Ge5Se6 (R-3m)

Ge5Se6 was derived from Sn5Te6 (R-3m; itself a constructed crystal) by replacing Te by Se, then replacing Sn by Ge.

Method
VASP relaxed the cell in r2SCAN+rVV10, with PBE PAW potentials (Ge_d, Se), a 500 eV cutoff, Gaussian smearing of 0.1 eV. A copy was also relaxed with rev-vdW-DF2 (VASP) and vdW-DF2 (VASP).

Computing times, on virtual CPUs of a shared Intel Xeon server
Method | k-points | One run
r2SCAN+rVV10 (VASP) | 8×8×8 | 3.9 min on 12 CPUs
rev-vdW-DF2 (VASP) | 8×8×8 | 2.1 min on 8 CPUs
vdW-DF2 (VASP) | 8×8×8 | 3.3 min on 12 CPUs
One run is the wall time to compute the 11-atom cell from scratch, at fixed geometry with those k-points, plus any analysis of its bands, orbitals and charges, which differs between methods.

vdW-DF2 is the second nonlocal van der Waals functional, made for molecules. The density of states is a broadened average over interpolated bands, and can be 20% or more from the value at the Fermi level itself.

Structure
data_Ge5Se6
_symmetry_space_group_name_H-M 'R-3m'
_symmetry_Int_Tables_number 166
_cell_length_a 3.829
_cell_length_b 3.829
_cell_length_c 57.78
_cell_angle_alpha 90
_cell_angle_beta 90
_cell_angle_gamma 120
loop_
_atom_site_label
_atom_site_fract_x
_atom_site_fract_y
_atom_site_fract_z
Ge1 0 0 0
Ge2 0 0 0.2757
Ge3 0 0 0.452
Se1 0 0 0.082
Se2 0 0 0.1916
Se3 0 0 0.3601

Properties
Property | Method and value
Formation energy (eV/atom) | r2SCAN+rVV10 gives −0.195, rev-vdW-DF2 gives −0.234, vdW-DF2 gives −0.243
Volume per atom (Å³) | r2SCAN+rVV10 gives 22.24, rev-vdW-DF2 gives 22.56, vdW-DF2 gives 27.82
Density of states within 0.4 eV of E_F (states/eV per atom) | r2SCAN+rVV10 gives 0.37, rev-vdW-DF2 gives 0.44, vdW-DF2 gives 0.40

It has no band gap in r2SCAN+rVV10, and the states at the Fermi level are mainly Se p and Ge s.